Relaxed point defects in ZnIn2SnP4 (I-42m)

Each is one defect in a periodic cell, named by the atoms that it adds and removes. Nearby atoms may have rearranged, and its site needn't be the most stable one. Unless it was free, the lattice is the bulk crystal's, which may come from another functional.

Ga in place of one Zn atom (GaIn12P24Sn6Zn5, charge +1), relaxed in HSE06:
48
Lattice="2.8881 -8.6642 -5.7944 2.8881 8.6642 -5.7944 8.6642 -2.8881 5.7944" pbc="T T T"
In 5.802 -2.889 -8.685
In 8.669 -0.029 -8.678
In 5.744 2.897 -8.681
P 4.281 -4.274 -7.186
P 7.258 -1.488 -7.161
P 4.285 1.485 -7.171
Sn 5.78 -5.766 -5.825
Zn 8.654 -2.9 -5.792
Sn 5.769 0.002 -5.782
Sn 11.539 0.006 -5.769
Sn 5.785 5.77 -5.767
P 4.279 -7.27 -4.412
P 7.25 -4.297 -4.405
P 13.048 -4.275 -4.414
P 4.273 -1.492 -4.404
P 10.048 -1.496 -4.412
P 7.267 1.491 -4.413
P 4.282 4.282 -4.409
In 8.663 -5.775 -2.902
In 5.771 -2.883 -2.899
In 11.541 -2.863 -2.89
In 2.896 0.026 -2.909
In 8.653 -0.002 -2.901
In 5.78 2.882 -2.903
In 11.521 2.885 -2.911
In 8.66 5.745 -2.908
P 10.161 -10.157 -1.382
P 7.179 -7.184 -1.393
P 4.365 -4.373 -1.392
P 10.154 -4.377 -1.395
P 1.392 -1.392 -1.381
P 7.172 -1.402 -1.387
P 4.382 1.397 -1.381
P 10.153 1.393 -1.388
P 7.168 4.375 -1.383
Zn 5.769 -5.783 -0.014
Zn 11.55 -5.762 -0.008
Sn 8.668 -2.885 -0.014
Ga 0.002 0.002 -0.002
Zn 5.792 0.004 -0.006
Zn 11.554 0.002 -0.007
Sn 8.661 2.88 -0.028
P 10.154 -7.16 1.384
P 7.172 -4.379 1.362
P 4.394 -1.392 1.39
P 10.157 -1.397 1.373
P 7.182 1.403 1.388
In 8.691 0.008 2.879

Ga in place of one Zn atom (GaIn12P24Sn6Zn5, atomic moments summing to 0.5 μB), relaxed in HSE06:
48
Lattice="2.8881 -8.6642 -5.7944 2.8881 8.6642 -5.7944 8.6642 -2.8881 5.7944" pbc="T T T"
In 5.814 -2.893 -8.684
In 8.662 -0.02 -8.699
In 5.756 2.888 -8.692
P 4.274 -4.275 -7.187
P 7.26 -1.473 -7.159
P 4.291 1.48 -7.171
Sn 5.767 -5.773 -5.819
Zn 8.665 -2.888 -5.804
Sn 5.77 0.004 -5.764
Zn 2.9 2.896 -5.804
Zn 8.651 2.873 -5.797
P 4.258 -7.287 -4.427
P 7.266 -4.289 -4.433
P 13.062 -4.271 -4.402
P 4.265 -1.495 -4.393
P 10.046 -1.484 -4.412
P 7.273 1.491 -4.393
P 4.291 4.286 -4.409
In 8.648 -5.766 -2.899
In 5.776 -2.906 -2.907
In 11.537 -2.855 -2.899
In 2.881 0.023 -2.898
In 8.662 -0.007 -2.888
In 5.769 2.886 -2.9
In 8.677 5.76 -2.897
P 10.173 -10.152 -1.365
P 7.12 -7.132 -1.411
P 4.423 -4.429 -1.405
P 10.154 -4.372 -1.39
P 1.388 -1.383 -1.371
P 7.165 -1.412 -1.385
P 4.382 1.394 -1.369
P 10.156 1.406 -1.378
P 7.174 4.374 -1.387
Sn 8.627 -8.629 -0.023
Zn 11.537 -5.775 0.004
Sn 2.924 -2.915 -0.024
Sn 8.66 -2.89 0
Zn 5.784 -0.01 0.008
Sn 8.662 2.89 -0.009
P 10.149 -7.162 1.4
P 7.161 -4.385 1.371
P 4.4 -1.401 1.404
P 10.168 -1.391 1.363
P 7.176 1.404 1.399
In 8.644 -5.766 2.888
In 8.686 -0.009 2.882
Ga 8.655 -2.898 5.755

Ga in place of one Zn atom (GaIn12P24Sn6Zn5, charge -1), relaxed in HSE06:
48
Lattice="2.8881 -8.6642 -5.7944 2.8881 8.6642 -5.7944 8.6642 -2.8881 5.7944" pbc="T T T"
In 5.826 -2.898 -8.676
In 8.672 -0.02 -8.698
In 5.772 2.874 -8.694
P 4.282 -4.285 -7.172
P 7.277 -1.479 -7.153
P 4.309 1.48 -7.153
Sn 5.767 -5.792 -5.808
Zn 8.694 -2.878 -5.793
Sn 5.779 -0.014 -5.752
Zn 2.924 2.902 -5.781
Zn 8.658 2.858 -5.742
P 7.28 -4.286 -4.453
P 4.258 -7.31 -4.425
P 13.071 -4.272 -4.394
P 4.277 -1.514 -4.368
P 10.073 -1.478 -4.39
P 7.272 1.472 -4.364
P 4.321 4.289 -4.386
In 8.635 -5.767 -2.894
In 5.796 -2.938 -2.892
In 11.552 -2.858 -2.881
In 2.873 0.006 -2.884
In 8.678 -0.023 -2.866
In 5.778 2.885 -2.872
P 7.063 -7.069 -1.42
P 4.502 -4.515 -1.416
P 10.162 -4.394 -1.379
P 7.169 -1.423 -1.363
P 4.385 1.375 -1.357
P 10.17 1.4 -1.363
P 7.199 4.373 -1.371
P 10.21 -10.173 -1.337
P 1.386 -1.363 -1.337
Sn 8.612 -8.612 -0.084
Sn 2.967 -2.947 -0.082
Zn 11.533 -5.802 0.031
Sn 8.669 -2.909 0.01
Zn 5.779 -0.028 0.038
Sn 8.672 2.878 0.011
P 10.143 -7.176 1.426
P 7.178 -4.392 1.403
P 4.407 -1.416 1.432
P 10.179 -1.395 1.363
P 7.183 1.393 1.428
In 8.673 -5.763 2.918
In 5.813 -2.893 2.92
In 8.693 -0.031 2.904
Ga 8.655 -2.913 5.751

Sb in place of one Zn atom (In12P24SbSn6Zn5, charge +3), relaxed in r2SCAN:
48
Lattice="2.8881 -8.6642 -5.7944 2.8881 8.6642 -5.7944 8.6642 -2.8881 5.7944" pbc="T T T"
In 5.855 -2.924 -8.64
In 8.713 -0.082 -8.618
In 5.696 2.945 -8.628
P 4.263 -4.255 -7.17
P 7.273 -1.506 -7.128
P 4.275 1.498 -7.15
Sn 5.839 -5.716 -5.861
Sb 2.89 -8.66 -5.788
Zn 8.657 -2.904 -5.777
Sn 5.771 0.004 -5.771
Zn 8.643 2.869 -5.807
Sn 11.492 0.051 -5.732
Sn 5.828 5.718 -5.724
P 7.27 -4.273 -4.392
P 4.268 -1.51 -4.414
P 10.032 -1.507 -4.418
P 7.278 1.502 -4.42
P 4.263 4.257 -4.416
P 4.353 -7.201 -4.332
P 12.975 -4.343 -4.344
In 2.947 0.076 -2.958
In 11.46 2.847 -2.962
In 8.618 5.682 -2.954
In 8.671 -5.766 -2.902
In 5.773 -2.868 -2.896
In 8.634 -0.008 -2.905
In 5.782 2.869 -2.911
In 11.49 -2.812 -2.836
P 10.101 -10.101 -1.461
P 1.45 -1.448 -1.453
P 7.166 -7.15 -1.393
P 4.397 -4.384 -1.388
P 10.16 -4.394 -1.382
P 7.159 -1.387 -1.381
P 4.406 1.381 -1.368
P 10.166 1.362 -1.39
P 7.138 4.386 -1.375
Sn 8.611 2.827 -0.085
Zn 11.551 -5.741 -0.008
Sn 8.663 -2.88 -0.03
Zn 5.803 -0.005 -0.012
Zn 11.552 -0.001 -0.011
P 7.157 -4.392 1.327
P 10.169 -1.389 1.348
P 10.176 -7.139 1.367
P 4.409 -1.374 1.38
P 7.154 1.387 1.385
In 8.748 0.052 2.826

Sb in place of one Zn atom (In12P24SbSn6Zn5, charge +1), relaxed in r2SCAN:
48
Lattice="2.8881 -8.6642 -5.7944 2.8881 8.6642 -5.7944 8.6642 -2.8881 5.7944" pbc="T T T"
In 8.662 -0.068 -8.715
In 5.694 2.88 -8.708
In 5.855 -2.946 -8.634
P 4.269 -4.283 -7.172
P 7.297 -1.504 -7.155
P 4.266 1.501 -7.141
Sn 5.769 -5.798 -5.845
Zn 8.663 -2.9 -5.779
Sn 5.799 0.003 -5.795
Sn 11.396 0.141 -5.793
Zn 2.873 2.874 -5.76
Zn 8.65 2.882 -5.758
Sn 5.911 5.619 -5.792
P 4.301 -1.517 -4.459
P 4.242 -7.308 -4.427
P 7.251 -4.3 -4.445
P 10.024 -1.481 -4.411
P 7.282 1.497 -4.392
P 4.298 4.244 -4.41
P 12.951 -4.38 -4.234
In 2.965 0.008 -2.961
In 8.636 -5.777 -2.915
In 5.773 -2.909 -2.917
In 8.649 -0.004 -2.863
In 5.799 2.886 -2.875
In 11.563 2.866 -2.898
In 11.482 -2.828 -2.833
P 9.943 -9.856 -1.484
P 1.681 -1.607 -1.473
P 7.047 -7.092 -1.432
P 4.451 -4.503 -1.437
P 10.121 -4.398 -1.375
P 7.148 -1.417 -1.379
P 4.401 1.375 -1.385
P 10.174 1.389 -1.353
P 7.177 4.42 -1.374
Sb 11.434 5.66 -0.214
Zn 11.541 -5.763 -0.022
Sn 8.634 -2.908 0.013
Zn 5.775 -0.026 -0.022
Sn 8.629 2.874 -0.025
P 10.14 -7.15 1.346
P 4.389 -1.405 1.341
P 7.126 1.403 1.338
P 7.153 -4.391 1.422
P 10.14 -1.409 1.398
In 8.672 0.082 2.826
In 5.757 -2.853 2.885

Sb in place of one Zn atom (In12P24SbSn6Zn5, charge -1), loosely relaxed in r2SCAN:
48
Lattice="2.8881 -8.6642 -5.7944 2.8881 8.6642 -5.7944 8.6642 -2.8881 5.7944" pbc="T T T"
In 5.882 -2.994 -8.551
P 7.337 -1.429 -7.204
P 4.31 1.527 -7.183
P 4.381 -4.3 -7.028
Zn 2.964 -2.836 -5.779
Zn 8.781 -2.754 -5.842
Sn 5.805 0.014 -5.802
Zn 2.883 2.862 -5.784
Sn 5.858 -5.768 -5.485
P 4.034 -7.515 -4.75
P 10.127 -1.392 -4.454
P 7.484 -4.048 -4.413
P 4.328 -1.45 -4.381
P 7.295 1.519 -4.414
P 4.289 4.245 -4.426
P 12.721 -4.656 -4.05
In 5.663 -8.62 -3.107
In 2.901 -5.906 -3.094
In 8.681 -5.677 -2.904
In 5.847 -2.877 -2.901
In 8.66 -0.01 -2.902
In 11.533 2.846 -2.925
In 5.769 2.874 -2.872
In 11.48 -2.811 -2.826
In 2.973 0.084 -2.845
P 10.001 -9.94 -1.513
P 7.061 -7.092 -1.524
P 4.422 -4.501 -1.522
P 1.563 -1.563 -1.49
P 10.15 1.37 -1.356
P 7.176 4.405 -1.387
P 10.162 -4.351 -1.299
P 7.176 -1.376 -1.337
P 4.41 1.451 -1.301
Sb 11.013 5.262 -0.211
Sn 8.607 -8.476 -0.085
Zn 5.763 -5.78 -0.053
Sn 2.967 -3.036 -0.073
Zn 5.726 -0.039 0.002
Sn 8.527 2.774 -0.001
Sn 8.655 -2.872 0.064
P 10.182 -7.126 1.332
P 4.334 -1.45 1.312
P 7.134 -4.402 1.378
P 10.17 -1.369 1.439
P 7.069 1.319 1.425
In 5.745 -2.872 2.859
In 8.75 0.126 2.945

Sb in place of one Zn atom (In12P24SbSn6Zn5, atomic moments summing to 0.5 μB), loosely relaxed in r2SCAN:
48
Lattice="2.8881 -8.6642 -5.7944 2.8881 8.6642 -5.7944 8.6642 -2.8881 5.7944" pbc="T T T"
In 5.873 -2.958 -8.596
P 7.325 -1.464 -7.178
P 4.299 1.523 -7.164
P 4.315 -4.275 -7.115
Zn 2.904 -2.86 -5.789
Zn 8.711 -2.84 -5.801
Sn 5.808 0.011 -5.802
Zn 2.885 2.872 -5.773
Zn 8.656 2.888 -5.797
Sn 5.805 -5.774 -5.72
P 4.18 -7.379 -4.594
P 7.346 -4.2 -4.426
P 4.316 -1.486 -4.43
P 10.066 -1.441 -4.426
P 7.29 1.513 -4.4
P 4.297 4.252 -4.417
P 12.825 -4.518 -4.136
In 5.724 -8.657 -3.007
In 2.883 -5.841 -3.003
In 8.661 -5.738 -2.902
In 5.802 -2.892 -2.905
In 2.976 0.044 -2.916
In 8.655 0.001 -2.877
In 5.79 2.889 -2.873
In 11.546 2.863 -2.902
In 11.48 -2.811 -2.818
P 9.978 -9.894 -1.499
P 7.064 -7.093 -1.46
P 4.44 -4.492 -1.462
P 1.639 -1.583 -1.495
P 7.162 -1.398 -1.361
P 4.41 1.41 -1.351
P 7.179 4.411 -1.371
P 10.139 -4.373 -1.337
P 10.163 1.383 -1.348
Sb 11.142 5.371 -0.295
Sn 8.564 -8.506 -0.031
Sn 3 -3.027 -0.026
Sn 8.641 -2.891 0.04
Zn 5.747 -0.041 -0.006
Sn 8.575 2.82 0
P 4.364 -1.424 1.341
P 10.157 -7.144 1.354
P 7.143 -4.394 1.405
P 10.159 -1.388 1.412
P 7.09 1.35 1.382
In 5.754 -2.865 2.883
In 8.712 0.102 2.878

Sb in place of one Zn atom (In24P48SbSn12Zn11, charge +2, atomic moments summing to 0.6 μB), relaxed in r2SCAN:
96
Lattice="-8.6642 -8.6642 -5.7944 8.6642 -8.6642 -5.7944 5.7762 -5.7762 11.5889" pbc="T T T"
P 1.496 -15.835 -10.107
In -0.059 -14.377 -8.637
P 1.509 -18.831 -7.154
P -1.491 -15.833 -7.154
P -4.236 -13.086 -7.193
P 1.505 -13.042 -7.165
Sn 5.717 -11.609 -5.853
Zn -2.874 -14.449 -5.776
Zn 2.883 -14.447 -5.801
Sn 0.001 -11.54 -5.784
Sn -5.685 -11.638 -5.742
P 4.267 -18.807 -4.436
P 1.503 -15.821 -4.422
P -1.492 -13.053 -4.421
P 4.26 -13.061 -4.414
P -4.245 -10.056 -4.421
P 1.506 -10.046 -4.416
P -1.49 -7.28 -4.423
P 4.256 -7.272 -4.426
P 7.171 -10.158 -4.305
In 2.891 -17.311 -2.902
In 0.006 -14.435 -2.899
In 5.779 -14.448 -2.911
In -2.858 -11.56 -2.887
In 2.875 -11.547 -2.898
In 0.003 -8.666 -2.9
In -2.881 -5.795 -2.916
In 2.868 -5.778 -2.889
In 8.73 -11.616 -2.841
In -5.709 -8.727 -2.844
In 5.712 -8.6 -2.839
P 4.231 -21.553 -1.516
P 1.351 -18.677 -1.398
P -1.393 -15.928 -1.386
P 4.396 -15.939 -1.389
P -4.388 -12.933 -1.388
P 1.389 -12.94 -1.38
P 7.148 -12.944 -1.385
P -1.378 -10.161 -1.376
P 4.378 -10.169 -1.375
P -4.378 -7.152 -1.378
P 1.39 -7.173 -1.38
P -1.383 -4.407 -1.38
Sn 2.803 -20.126 0.045
Zn 5.776 -17.309 -0.005
Sn -2.888 -14.431 -0.021
Sn 2.905 -14.431 -0.017
Sn 8.652 -14.445 -0.01
Zn 0.012 -11.547 -0.007
Zn 5.778 -11.548 -0.003
Sn -2.871 -8.655 -0.005
Sn 2.884 -8.665 0.012
Sn 8.67 -8.669 0.023
Zn 0.01 -5.795 -0.007
P 4.388 -18.692 1.371
P 1.404 -15.946 1.35
P 7.159 -15.937 1.373
P -1.385 -12.94 1.363
P 4.398 -12.937 1.368
P 10.146 -12.928 1.36
P 1.386 -10.168 1.381
P 7.156 -10.163 1.374
P -1.379 -7.156 1.373
P 4.394 -7.167 1.375
P 1.396 -4.413 1.374
In 11.481 -14.488 2.828
In 0.078 -14.386 2.828
In -2.833 -11.476 2.826
In 2.892 -17.301 2.904
In 8.643 -17.328 2.882
In 5.775 -14.436 2.888
In 8.649 -11.55 2.891
In 2.912 -11.539 2.88
In 5.777 -8.662 2.897
In 0.018 -8.647 2.885
In 2.904 -5.797 2.907
P -1.332 -15.987 4.281
P 4.285 -15.822 4.414
P 10.03 -15.824 4.412
P 1.528 -13.05 4.413
P 7.279 -13.058 4.401
P 4.283 -10.052 4.416
P -1.498 -10.029 4.414
P 1.503 -7.275 4.422
Sn 0.066 -11.49 5.736
Zn 2.911 -14.442 5.792
Zn 8.644 -14.436 5.79
Sn 5.779 -11.566 5.776
Zn 2.897 -8.665 5.78
Zn 8.641 -8.641 5.789
Zn 2.901 -2.9 5.796
P 7.285 -10.065 7.151
P 1.519 -10.035 7.182
P 4.282 -7.27 7.158
In 5.73 -8.732 8.624
Sb 5.775 -5.777 11.544

Sb in place of one Zn atom (In12P24SbSn6Zn5, charge +3), relaxed in HSE06:
48
Lattice="2.8881 -8.6642 -5.7944 2.8881 8.6642 -5.7944 8.6642 -2.8881 5.7944" pbc="T T T"
In 5.857 -2.919 -8.643
In 8.71 -0.085 -8.62
In 5.69 2.939 -8.631
P 4.271 -4.259 -7.18
P 4.286 1.485 -7.151
P 7.257 -1.491 -7.132
Sn 5.83 -5.72 -5.872
Sb 2.892 -8.657 -5.788
Zn 8.648 -2.907 -5.78
Sn 5.768 0.004 -5.764
Zn 8.643 2.868 -5.814
Sn 11.494 0.045 -5.72
Sn 5.826 5.723 -5.717
P 7.25 -4.292 -4.39
P 12.983 -4.335 -4.356
P 4.275 -1.499 -4.402
P 10.034 -1.502 -4.411
P 7.271 1.492 -4.416
P 4.276 4.267 -4.406
P 4.347 -7.207 -4.343
In 2.944 0.08 -2.956
In 11.458 2.852 -2.958
In 8.623 5.681 -2.952
In 8.669 -5.766 -2.905
In 5.774 -2.869 -2.897
In 8.634 -0.007 -2.904
In 5.786 2.868 -2.911
In 11.495 -2.809 -2.839
P 10.106 -10.102 -1.447
P 7.183 -7.17 -1.4
P 4.379 -4.371 -1.399
P 10.152 -4.384 -1.395
P 1.447 -1.445 -1.44
P 7.171 -1.401 -1.387
P 4.398 1.392 -1.375
P 10.156 1.373 -1.395
P 7.149 4.376 -1.381
Sn 8.617 2.831 -0.086
Zn 11.55 -5.737 -0.008
Sn 8.666 -2.883 -0.032
Zn 5.809 -0.004 -0.012
Zn 11.554 0.001 -0.009
P 7.167 -4.381 1.329
P 10.163 -7.144 1.377
P 4.405 -1.383 1.388
P 10.159 -1.402 1.35
P 7.172 1.401 1.394
In 8.753 0.047 2.827

Sb in place of one Zn atom (In12P24SbSn6Zn5, charge +2, atomic moments summing to 0.5 μB), relaxed in HSE06:
48
Lattice="2.8881 -8.6642 -5.7944 2.8881 8.6642 -5.7944 8.6642 -2.8881 5.7944" pbc="T T T"
In 8.705 -0.073 -8.654
In 5.704 2.921 -8.652
In 5.85 -2.929 -8.65
P 4.279 -4.277 -7.18
P 7.269 -1.491 -7.153
P 4.286 1.483 -7.155
Sn 5.818 -5.743 -5.852
Zn 8.66 -2.899 -5.789
Sn 5.785 0.002 -5.78
Sn 11.46 0.079 -5.758
Zn 8.653 2.87 -5.799
Sn 5.861 5.678 -5.759
P 7.262 -4.287 -4.411
P 4.298 -1.503 -4.423
P 10.039 -1.489 -4.415
P 7.273 1.488 -4.408
P 4.289 4.262 -4.412
P 4.343 -7.214 -4.342
P 12.975 -4.352 -4.321
In 2.952 0.042 -2.957
In 8.664 -5.764 -2.909
In 5.784 -2.882 -2.904
In 8.642 -0.007 -2.894
In 11.504 2.843 -2.946
In 5.786 2.871 -2.903
In 8.627 5.726 -2.948
In 11.498 -2.823 -2.848
P 10.012 -9.997 -1.483
P 1.558 -1.548 -1.479
P 7.142 -7.138 -1.415
P 4.417 -4.419 -1.416
P 10.147 -4.384 -1.388
P 7.173 -1.409 -1.384
P 4.394 1.387 -1.38
P 10.159 1.381 -1.387
P 7.163 4.384 -1.389
Sn 8.63 2.854 -0.066
Zn 11.554 -5.751 -0.012
Sn 8.659 -2.895 -0.016
Zn 5.8 -0.009 -0.015
Zn 11.548 -0.009 0.003
P 10.159 -7.166 1.36
P 7.171 -4.386 1.364
P 4.39 -1.396 1.361
P 10.15 -1.411 1.372
P 7.166 1.41 1.374
In 8.716 0.054 2.831
Sb 8.658 -2.898 5.719

Sb in place of one Zn atom (In12P24SbSn6Zn5, charge +1), relaxed in HSE06:
48
Lattice="2.8881 -8.6642 -5.7944 2.8881 8.6642 -5.7944 8.6642 -2.8881 5.7944" pbc="T T T"
In 8.658 -0.073 -8.72
In 5.697 2.879 -8.706
In 5.854 -2.937 -8.639
P 4.276 -4.294 -7.188
P 7.278 -1.483 -7.155
P 4.281 1.479 -7.151
Sn 5.761 -5.794 -5.844
Zn 8.657 -2.906 -5.789
Sn 5.797 0.009 -5.778
Sn 11.393 0.14 -5.781
Zn 8.654 2.878 -5.766
Sn 5.907 5.621 -5.788
P 4.245 -7.304 -4.426
P 7.24 -4.315 -4.437
P 4.304 -1.508 -4.449
P 10.024 -1.477 -4.413
P 7.28 1.487 -4.38
P 4.299 4.257 -4.411
P 12.967 -4.365 -4.248
In 2.96 0.005 -2.952
In 8.64 -5.775 -2.911
In 5.772 -2.907 -2.919
In 8.655 -0.006 -2.864
In 5.79 2.885 -2.884
In 11.557 2.865 -2.903
In 11.483 -2.828 -2.844
P 9.938 -9.862 -1.469
P 1.671 -1.615 -1.471
P 7.057 -7.111 -1.445
P 4.442 -4.489 -1.443
P 10.115 -4.38 -1.378
P 7.163 -1.431 -1.385
P 4.387 1.39 -1.385
P 10.159 1.407 -1.358
P 7.184 4.399 -1.386
Sb 11.452 5.673 -0.202
Zn 11.542 -5.765 -0.023
Sn 8.636 -2.906 0.022
Zn 5.781 -0.023 -0.024
Zn 11.539 -0.016 0.021
Sn 8.637 2.886 -0.02
P 4.386 -1.416 1.344
P 7.142 1.416 1.349
P 10.134 -7.164 1.355
P 7.157 -4.381 1.426
P 10.14 -1.419 1.401
In 8.668 0.066 2.831
In 5.759 -2.856 2.888

Sb in place of one Zn atom (In12P24SbSn6Zn5, atomic moments summing to 0.5 μB), loosely relaxed in HSE06:
48
Lattice="2.8881 -8.6642 -5.7944 2.8881 8.6642 -5.7944 8.6642 -2.8881 5.7944" pbc="T T T"
In 5.872 -2.95 -8.602
P 7.311 -1.441 -7.182
P 4.318 1.505 -7.178
P 4.322 -4.292 -7.131
Zn 2.905 -2.861 -5.795
Zn 8.695 -2.853 -5.805
Sn 5.805 0.015 -5.791
Zn 8.657 2.884 -5.801
Sn 5.886 5.649 -5.806
Sn 5.8 -5.778 -5.732
P 4.197 -7.355 -4.586
P 7.322 -4.233 -4.42
P 4.32 -1.476 -4.419
P 10.066 -1.444 -4.43
P 7.286 1.499 -4.39
P 4.294 4.261 -4.421
P 12.84 -4.504 -4.145
In 5.726 -8.647 -3.007
In 2.896 -5.835 -2.997
In 8.661 -5.748 -2.896
In 5.796 -2.895 -2.906
In 2.968 0.041 -2.91
In 8.664 -0.002 -2.88
In 5.786 2.892 -2.886
In 11.541 2.869 -2.903
In 11.482 -2.812 -2.826
P 9.967 -9.895 -1.486
P 7.079 -7.118 -1.456
P 4.425 -4.473 -1.456
P 1.635 -1.591 -1.491
P 7.174 -1.41 -1.373
P 4.403 1.423 -1.357
P 10.149 1.403 -1.355
P 7.185 4.393 -1.38
P 10.128 -4.357 -1.344
Sb 11.144 5.372 -0.306
Sn 8.569 -8.506 -0.009
Sn 8.639 -2.888 0.043
Zn 5.749 -0.042 -0.007
Zn 11.548 -0.02 0.006
Sn 8.589 2.836 0.003
P 10.159 -7.151 1.37
P 7.15 -4.385 1.406
P 4.363 -1.431 1.361
P 10.154 -1.399 1.414
P 7.103 1.365 1.381
In 5.764 -2.873 2.889
In 8.702 0.087 2.877

Sb in place of one Zn atom (In12P24SbSn6Zn5, charge -1), loosely relaxed in HSE06:
48
Lattice="2.8881 -8.6642 -5.7944 2.8881 8.6642 -5.7944 8.6642 -2.8881 5.7944" pbc="T T T"
In 5.884 -2.991 -8.553
P 7.33 -1.412 -7.209
P 4.33 1.518 -7.189
P 4.388 -4.322 -7.042
Zn 2.961 -2.846 -5.784
Zn 8.774 -2.765 -5.841
Sn 5.807 0.015 -5.795
Sn 5.862 -5.765 -5.494
P 4.049 -7.491 -4.799
P 10.131 -1.389 -4.451
P 7.47 -4.073 -4.402
P 4.328 -1.444 -4.378
P 7.292 1.509 -4.405
P 4.29 4.254 -4.431
P 12.732 -4.648 -4.051
In 5.643 -8.6 -3.119
In 2.922 -5.921 -3.1
In 8.679 -5.694 -2.899
In 5.836 -2.882 -2.903
In 8.666 -0.01 -2.9
In 5.764 2.875 -2.88
In 11.534 2.865 -2.919
In 11.487 -2.81 -2.828
In 2.965 0.075 -2.841
P 10 -9.935 -1.49
P 7.067 -7.121 -1.527
P 4.402 -4.49 -1.522
P 1.562 -1.56 -1.467
P 10.138 1.397 -1.364
P 7.185 4.387 -1.397
P 10.153 -4.342 -1.311
P 7.185 -1.392 -1.349
P 4.397 1.463 -1.309
Sb 11.001 5.259 -0.217
Sn 8.611 -8.471 -0.067
Zn 5.764 -5.783 -0.058
Sn 2.974 -3.023 -0.056
Zn 5.726 -0.039 -0.001
Zn 11.54 -0.027 0
Sn 8.539 2.79 0.006
Sn 8.655 -2.874 0.062
P 4.329 -1.447 1.34
P 10.184 -7.139 1.358
P 7.139 -4.391 1.382
P 10.162 -1.383 1.443
P 7.078 1.331 1.421
In 5.759 -2.871 2.872
In 8.74 0.116 2.941

O in place of one P atom (In12OP23Sn6Zn6, charge -1), loosely relaxed in r2SCAN:
48
Lattice="2.8881 -8.6642 -5.7944 2.8881 8.6642 -5.7944 8.6642 -2.8881 5.7944" pbc="T T T"
Zn 5.808 0.033 -11.368
In 8.431 0.059 -8.856
In 5.833 2.65 -8.845
In 5.763 -2.92 -8.692
P 7.267 -1.494 -7.206
P 4.27 1.48 -7.194
P 4.331 -4.285 -7.147
Zn 2.924 -2.897 -5.826
Zn 8.71 -2.848 -5.843
Sn 5.768 -0.013 -5.814
Sn 5.667 -5.893 -5.561
P 7.341 -4.206 -4.487
P 10.072 -1.466 -4.453
P 7.28 1.51 -4.46
P 4.284 4.281 -4.458
P 13.003 -4.328 -4.409
P 4.273 -1.491 -4.407
O 3.818 -7.731 -4.021
In 8.653 -5.719 -2.955
In 5.836 -2.895 -2.951
In 11.533 -2.9 -2.913
In 2.936 0.047 -2.865
In 8.662 0.012 -2.933
In 5.769 2.891 -2.923
P 7.105 -7.168 -1.514
P 4.39 -4.454 -1.511
P 10.158 -4.391 -1.375
P 7.168 -1.376 -1.39
P 10.173 1.395 -1.409
P 4.393 1.464 -1.367
P 7.185 4.4 -1.424
P 10.227 -10.152 -1.331
P 1.399 -1.326 -1.328
Sn 8.64 -8.627 -0.074
Zn 5.784 -5.777 -0.067
Sn 2.908 -2.935 -0.081
Zn 5.748 0.026 -0.05
Sn 8.679 -2.866 -0.013
Zn 11.553 -0.004 -0.024
Sn 8.643 2.87 -0.031
P 4.329 -1.36 1.336
P 10.211 -7.213 1.352
P 7.174 -4.381 1.354
P 10.174 -1.378 1.386
P 7.155 1.377 1.368
In 8.716 -5.754 2.898
In 5.802 -2.837 2.892
In 8.698 0.051 2.919

O in place of one P atom (In12OP23Sn6Zn6, charge -3), relaxed in r2SCAN:
48
Lattice="2.8881 -8.6642 -5.7944 2.8881 8.6642 -5.7944 8.6642 -2.8881 5.7944" pbc="T T T"
Zn 5.709 0.035 -11.397
O 6.458 0.895 -9.785
In 5.828 2.658 -8.773
In 5.779 -2.895 -8.654
P 7.311 -1.398 -7.258
P 4.351 -4.288 -7.099
P 4.245 1.487 -7.141
Zn 8.719 -2.768 -5.867
Zn 2.947 -2.899 -5.766
Sn 5.789 -0.002 -5.803
Zn 2.887 2.922 -5.784
Sn 5.721 -5.962 -5.55
P 7.366 -4.191 -4.539
P 12.979 -4.343 -4.394
P 4.301 -1.473 -4.37
P 10.118 -1.449 -4.441
P 7.301 1.52 -4.44
P 4.284 4.324 -4.441
In 5.483 -8.376 -3.187
In 8.606 -5.713 -2.938
In 5.842 -2.958 -2.95
In 11.521 -2.899 -2.889
In 8.677 -0.013 -2.928
In 5.777 2.925 -2.937
In 2.921 0.062 -2.843
P 7.025 -7.123 -1.544
P 4.466 -4.552 -1.51
P 7.168 -1.404 -1.38
P 4.454 1.442 -1.381
P 10.158 1.41 -1.394
P 7.19 4.425 -1.418
P 10.263 -10.165 -1.314
P 10.164 -4.418 -1.344
P 1.338 -1.212 -1.285
Sn 8.715 -8.51 -0.074
Sn 2.936 -2.885 -0.136
Zn 5.828 -5.775 -0.038
Sn 8.682 -2.883 0.015
Zn 5.747 -0.02 -0.016
Sn 8.612 2.862 -0.001
P 7.17 -4.371 1.405
P 10.179 -1.356 1.393
P 4.31 -1.302 1.4
P 7.137 1.362 1.404
P 10.302 -7.126 1.516
In 5.797 -2.778 2.908
In 8.737 -5.707 2.965
In 8.708 0.048 2.958
